Relaxed structures from a DFT study of Zr on Al's site at the I2 stacking fault on (0001) in AlN (P63mc)

They can include metastable forms and reference structures, such as a clean host or a free molecule. Learned potentials proposed many of the starting structures, and made any amorphous part.

A guest at one site (Al119N120Zr, charge +1), relaxed in r2SCAN:
240
Lattice="9.3213 -5.3817 0 0 10.7633 0 -1.5536 -0.8969 24.9637" pbc="T T T"
Al 3.107 -0.038 0.013
Al 1.52 2.71 0.013
Al 4.693 2.71 0.013
N 4.66 -2.691 1.867
N 7.767 -2.69 1.867
N 0.001 0.001 1.866
N 3.107 -0.007 1.884
N 6.212 0.001 1.866
N 1.546 2.695 1.884
N 4.667 2.695 1.884
N 7.768 2.692 1.867
N -0.001 5.382 1.867
N 3.107 5.38 1.866
N 6.214 5.382 1.867
N 1.553 8.072 1.867
Al 6.214 -3.587 2.474
Al 1.548 -0.901 2.482
Al 4.665 -0.901 2.482
Al 7.767 -0.896 2.474
Al -0.007 1.792 2.482
Al 3.107 1.794 2.477
Al 6.22 1.792 2.482
Al 1.552 4.491 2.482
Al 4.661 4.491 2.482
Al 7.768 4.485 2.474
Al -0.001 7.176 2.474
Al 3.107 7.175 2.474
N 6.214 -3.587 4.362
N 1.551 -0.898 4.367
N 4.662 -0.898 4.367
N 7.767 -0.897 4.363
N -0.002 1.793 4.367
N 3.106 1.794 4.364
N 6.215 1.793 4.367
N 1.553 4.487 4.367
N 4.66 4.487 4.367
N 7.767 4.485 4.363
N -0.001 7.176 4.362
N 3.106 7.176 4.363
Al 4.66 -2.692 4.967
Al 7.766 -2.69 4.967
Al -0.002 0 4.969
Al 3.106 0 4.967
Al 6.215 0 4.969
Al 1.553 2.691 4.967
Al 4.66 2.691 4.967
Al 7.768 2.692 4.967
Al -0.002 5.383 4.967
Al 3.106 5.383 4.969
Al 6.215 5.383 4.967
Al 1.553 8.072 4.967
N 4.66 -2.691 6.857
N 7.767 -2.69 6.857
N -0.001 0 6.858
N 3.106 0 6.857
N 6.214 0 6.858
N 1.553 2.691 6.857
N 4.66 2.691 6.857
N 7.768 2.692 6.857
N -0.001 5.382 6.857
N 3.106 5.382 6.858
N 6.214 5.382 6.857
N 1.553 8.072 6.857
Al 6.214 -3.587 7.455
Al 1.553 -0.897 7.455
Al 4.66 -0.897 7.455
Al 7.767 -0.897 7.456
Al -0.001 1.794 7.455
Al 3.106 1.794 7.455
Al 6.214 1.795 7.455
Al 1.553 4.485 7.455
Al 4.661 4.485 7.455
Al 7.767 4.485 7.456
Al -0.001 7.176 7.455
Al 3.106 7.176 7.456
N 6.213 -3.587 9.348
N 1.553 -0.897 9.349
N 4.659 -0.896 9.348
N 7.767 -0.897 9.348
N -0.001 1.794 9.349
N 3.106 1.794 9.348
N 6.214 1.795 9.348
N 1.553 4.484 9.348
N 4.661 4.485 9.348
N 7.768 4.485 9.349
N 0 7.175 9.348
N 3.106 7.175 9.348
Al 4.659 -2.69 9.941
Al 7.767 -2.691 9.942
Al 0 0.001 9.943
Al 3.106 0.001 9.943
Al 6.213 0.001 9.941
Al 1.553 2.691 9.943
Al 4.66 2.691 9.941
Al 7.768 2.691 9.941
Al -0.001 5.381 9.941
Al 3.107 5.381 9.941
Al 6.214 5.383 9.941
Al 1.553 8.073 9.942
N 4.658 -2.69 11.85
N 6.212 0.001 11.849
N 4.66 2.691 11.85
N 7.769 2.692 11.85
N -0.001 5.38 11.85
N 3.107 5.38 11.849
N 6.215 5.383 11.85
N 7.767 -2.691 11.85
N 0 0.001 11.853
N 3.106 0.001 11.853
N 1.553 2.69 11.853
N 1.553 8.072 11.85
Al 6.213 -1.793 12.449
Al 7.767 0.897 12.449
Al 6.215 3.589 12.449
Al 1.553 6.278 12.449
Al 4.66 6.279 12.449
Al 7.768 -4.483 12.453
Al 3.105 -1.793 12.453
Al 1.553 0.897 12.457
Al 4.659 0.898 12.453
Al -0.001 3.586 12.453
Al 3.107 3.587 12.453
Al 0.001 8.97 12.453
N 7.769 -4.483 14.367
N 3.104 -1.793 14.367
N 6.213 -1.793 14.358
N 1.553 0.897 14.372
N 4.658 0.899 14.366
N 7.767 0.897 14.358
N -0.001 3.585 14.367
N 3.107 3.585 14.366
N 6.215 3.588 14.358
N 1.553 6.278 14.358
N 4.66 6.279 14.358
N 0.002 8.971 14.367
Al 6.212 -3.586 14.955
Al 1.553 -0.895 14.969
Al 4.661 -0.897 14.956
Al 7.765 -0.896 14.955
Al 0.001 1.793 14.969
Al 3.105 1.793 14.969
Al 6.215 1.796 14.955
Al 1.553 4.486 14.956
Al 4.663 4.485 14.955
Al 7.766 4.484 14.956
Al 0 7.173 14.955
Al 3.106 7.173 14.955
N 6.211 -3.585 16.853
N 1.553 -0.893 16.881
N 4.663 -0.898 16.854
N 7.764 -0.896 16.853
N 0.003 1.792 16.881
N 3.103 1.792 16.881
N 6.216 1.796 16.853
N 1.553 4.488 16.854
N 4.663 4.486 16.853
N 7.764 4.483 16.854
N 0 7.172 16.853
N 3.106 7.172 16.853
Al 7.756 -4.489 17.433
Al 3.116 -1.801 17.433
Al 6.215 -1.794 17.441
Al 4.672 0.892 17.433
Al 7.767 0.897 17.437
Al -0.002 3.6 17.433
Al 3.108 3.6 17.433
Al 6.213 3.587 17.441
Al 1.553 6.28 17.441
Al 4.66 6.279 17.437
Al -0.01 8.962 17.433
Al 1.553 0.897 17.467
N 7.749 -4.491 19.333
N 3.121 -1.807 19.333
N 6.214 -1.794 19.344
N 4.679 0.891 19.333
N 7.767 0.897 19.336
N -0.005 3.607 19.333
N 3.111 3.607 19.333
N 6.214 3.588 19.344
N 1.553 6.279 19.344
N 4.66 6.279 19.336
N -0.015 8.956 19.333
N 1.553 0.897 19.428
Al 6.201 -3.585 19.93
Al 1.553 -0.955 19.878
Al 4.663 -0.898 19.929
Al 7.758 -0.887 19.93
Al -0.051 1.823 19.878
Al 3.157 1.823 19.878
Al 6.227 1.797 19.93
Al 1.553 4.488 19.929
Al 4.669 4.494 19.93
Al 7.765 4.483 19.929
Al -0.004 7.163 19.93
Al 3.11 7.163 19.93
N 6.182 -3.575 21.832
N 1.553 -1.059 21.784
N 4.647 -0.889 21.837
N 7.741 -0.876 21.832
N 6.245 1.807 21.832
N -0.141 1.875 21.784
N 3.247 1.875 21.784
N 1.553 4.469 21.837
N 4.687 4.506 21.832
N 7.781 4.493 21.837
N -0.005 7.142 21.832
N 3.111 7.142 21.832
Al 7.697 -4.481 22.439
Al 3.138 -1.856 22.439
Al 6.206 -1.789 22.435
Zr 1.553 0.897 22.358
Al 4.73 0.901 22.439
Al 7.767 0.897 22.441
Al -0.039 3.647 22.439
Al 3.145 3.647 22.439
Al 6.222 3.593 22.435
Al 1.553 6.27 22.435
Al 4.66 6.279 22.441
Al -0.032 8.907 22.439
N 7.766 -4.482 24.33
N 3.105 -1.797 24.33
N 6.211 -1.792 24.331
N 4.662 0.9 24.33
N 7.767 0.897 24.335
N -0.004 3.588 24.33
N 3.11 3.588 24.33
N 6.217 3.59 24.331
N 1.553 6.275 24.331
N 4.66 6.279 24.335
N 0.001 8.967 24.33
N 1.553 0.897 24.418
Al 6.207 -3.583 24.943
Al 4.661 -0.897 24.941
Al 7.76 -0.893 24.943
Al 6.221 1.798 24.943
Al 1.553 4.486 24.941
Al 4.667 4.489 24.943
Al 7.767 4.485 24.941
Al 0 7.168 24.943
Al 3.106 7.168 24.943

A guest at one site (Al119N120Zr, charge +1), relaxed in r2SCAN:
240
Lattice="9.3213 -5.3817 0 0 10.7633 0 -1.5536 -0.8969 24.9637" pbc="T T T"
N 4.664 -2.692 1.858
N 7.77 -2.688 1.857
N 0 0 1.945
N 3.109 -0.003 1.858
N 6.214 0 1.862
N 1.552 2.694 1.858
N 4.658 2.689 1.858
N 7.765 2.691 1.858
N 0 5.385 1.858
N 3.107 5.382 1.862
N 6.213 5.379 1.857
N 1.557 8.073 1.858
Al 6.214 -3.587 2.468
Al 1.586 -0.916 2.504
Al 4.668 -0.901 2.471
Al 7.768 -0.889 2.471
Al 0 1.832 2.504
Al 3.108 1.794 2.468
Al 6.207 1.79 2.471
Al 1.554 4.493 2.471
Al 4.654 4.481 2.471
Al 7.735 4.466 2.504
Al 0 7.175 2.468
Al 3.114 7.172 2.471
N 6.216 -3.589 4.358
N 1.56 -0.901 4.375
N 4.661 -0.897 4.359
N 7.768 -0.896 4.359
N 0 1.801 4.375
N 3.106 1.793 4.358
N 6.214 1.794 4.359
N 1.553 4.485 4.359
N 4.66 4.484 4.359
N 7.761 4.481 4.375
N 0 7.178 4.358
N 3.108 7.176 4.359
Al 4.661 -2.691 4.965
Al 7.763 -2.686 4.974
Al 0 0 4.968
Al 3.113 0.002 4.973
Al 6.214 0 4.965
Al 1.558 2.695 4.973
Al 4.66 2.691 4.965
Al 7.767 2.685 4.973
Al 0 5.382 4.965
Al 3.107 5.382 4.965
Al 6.208 5.384 4.973
Al 1.555 8.066 4.973
N 4.661 -2.691 6.854
N 7.766 -2.69 6.859
N 0 0 6.855
N 3.109 0.001 6.859
N 6.214 0 6.854
N 1.555 2.692 6.859
N 4.661 2.691 6.854
N 7.768 2.689 6.859
N 0 5.382 6.854
N 3.107 5.382 6.854
N 6.213 5.383 6.859
N 1.554 8.071 6.859
Al 6.213 -3.587 7.461
Al 1.554 -0.897 7.458
Al 4.662 -0.897 7.459
Al 7.768 -0.896 7.459
Al 0 1.794 7.458
Al 3.109 1.795 7.461
Al 6.213 1.793 7.459
Al 1.554 4.486 7.459
Al 4.66 4.484 7.459
Al 7.768 4.485 7.458
Al 0 7.174 7.461
Al 3.108 7.175 7.459
N 1.554 -0.897 9.349
N 4.661 -0.897 9.349
N 7.768 -0.897 9.349
N 0 1.794 9.349
N 6.214 1.794 9.349
N 1.554 4.485 9.349
N 4.66 4.485 9.349
N 7.768 4.485 9.349
N 3.108 7.176 9.349
N 6.214 -3.588 9.35
N 3.108 1.794 9.35
N 0 7.175 9.35
Al 4.661 -2.691 9.948
Al 7.768 -2.691 9.947
Al 0 0 9.947
Al 3.107 0 9.947
Al 6.215 0 9.948
Al 1.554 2.691 9.947
Al 4.661 2.691 9.948
Al 7.768 2.691 9.947
Al 0 5.382 9.948
Al 3.107 5.382 9.948
Al 6.214 5.382 9.947
Al 1.554 8.073 9.947
N 4.66 -2.691 11.853
N 7.768 -2.691 11.852
N 0 0 11.853
N 3.107 0.001 11.853
N 6.215 0 11.853
N 1.554 2.691 11.853
N 4.662 2.691 11.853
N 7.768 2.691 11.853
N 0 5.381 11.853
N 3.107 5.382 11.853
N 6.214 5.382 11.853
N 1.553 8.073 11.852
Al 7.768 -4.485 12.459
Al 3.107 -1.793 12.458
Al 6.214 -1.795 12.458
Al 1.553 0.897 12.458
Al 4.661 0.897 12.458
Al 7.768 0.897 12.459
Al 0 3.587 12.458
Al 3.108 3.588 12.458
Al 6.215 3.588 12.459
Al 1.553 6.279 12.458
Al 4.661 6.279 12.459
Al 0 8.97 12.459
N 7.768 -4.486 14.368
N 3.106 -1.793 14.366
N 6.214 -1.795 14.366
N 1.553 0.897 14.367
N 4.662 0.898 14.366
N 7.768 0.898 14.368
N 0 3.587 14.366
N 3.108 3.589 14.366
N 6.215 3.589 14.368
N 1.553 6.279 14.366
N 4.662 6.278 14.368
N -0.001 8.97 14.368
Al 6.216 -3.588 14.968
Al 1.552 -0.897 14.968
Al 4.661 -0.897 14.964
Al 7.768 -0.897 14.964
Al -0.001 1.793 14.968
Al 3.107 1.794 14.964
Al 6.214 1.796 14.968
Al 1.554 4.485 14.964
Al 4.662 4.484 14.968
Al 7.768 4.485 14.971
Al 0 7.177 14.968
Al 3.107 7.176 14.964
N 6.217 -3.589 16.868
N 1.551 -0.898 16.868
N 4.661 -0.897 16.86
N 7.768 -0.896 16.86
N -0.003 1.793 16.868
N 3.107 1.794 16.86
N 6.214 1.797 16.868
N 1.554 4.485 16.86
N 4.663 4.483 16.868
N 7.768 4.485 16.873
N 0 7.179 16.868
N 3.108 7.175 16.86
Al 3.109 -1.795 17.445
Al 6.215 -1.792 17.445
Al 1.555 0.898 17.445
Al 4.659 0.897 17.445
Al 7.768 0.896 17.445
Al 0 3.59 17.445
Al 3.106 3.586 17.445
Al 1.556 6.278 17.445
Al 4.66 6.279 17.445
Al 7.768 -4.486 17.458
Al 6.216 3.589 17.458
Al -0.001 8.971 17.458
N 3.11 -1.796 19.343
N 6.215 -1.791 19.343
N 1.557 0.899 19.344
N 4.658 0.896 19.343
N 7.768 0.894 19.344
N -0.001 3.591 19.343
N 3.105 3.586 19.343
N 1.557 6.278 19.343
N 4.658 6.28 19.344
N 7.768 -4.488 19.371
N 6.218 3.59 19.371
N -0.003 8.971 19.371
Al 6.204 -3.58 19.924
Al 1.565 -0.892 19.924
Al 4.661 -0.897 19.928
Al 7.768 -0.898 19.931
Al 0.01 1.802 19.924
Al 3.108 1.795 19.931
Al 6.213 1.782 19.924
Al 1.554 4.485 19.928
Al 4.649 4.49 19.924
Al 0.002 7.163 19.924
Al 3.106 7.176 19.931
Al 7.768 4.485 19.957
N 6.2 -3.574 21.823
N 1.572 -0.891 21.823
N 4.661 -0.897 21.827
N 7.768 -0.897 21.835
N 0.015 1.807 21.823
N 3.107 1.794 21.835
N 6.21 1.775 21.823
N 1.554 4.485 21.827
N 4.642 4.491 21.823
N 0.004 7.157 21.823
N 3.107 7.176 21.835
N 7.768 4.485 21.919
Al 7.768 -4.426 22.369
Al 3.12 -1.797 22.42
Al 6.211 -1.781 22.42
Al 1.556 0.899 22.42
Al 4.652 0.887 22.42
Al 7.768 0.894 22.42
Al 0.004 3.601 22.42
Al 3.094 3.585 22.42
Al 6.164 3.559 22.369
Al 1.563 6.269 22.42
Al 4.658 6.28 22.42
Al 0.051 8.94 22.369
N 7.768 -4.322 24.275
N 3.138 -1.806 24.323
N 6.21 -1.76 24.323
N 1.54 0.889 24.328
N 4.634 0.876 24.323
N 7.768 0.913 24.328
N 6.074 3.507 24.275
N 0.005 3.621 24.323
N 3.076 3.575 24.323
N 1.58 6.258 24.323
N 4.674 6.271 24.328
N 0.141 8.889 24.275
Zr 7.768 4.485 24.848
Al 6.183 -3.525 24.93
Al 1.624 -0.9 24.93
Al 4.661 -0.897 24.932
Al 7.768 -0.888 24.926
Al 6.176 1.735 24.93
Al 3.099 1.789 24.926
Al 0.032 1.856 24.93
Al 1.554 4.485 24.932
Al 4.591 4.481 24.93
Al 0.038 7.117 24.93
Al 3.115 7.171 24.926
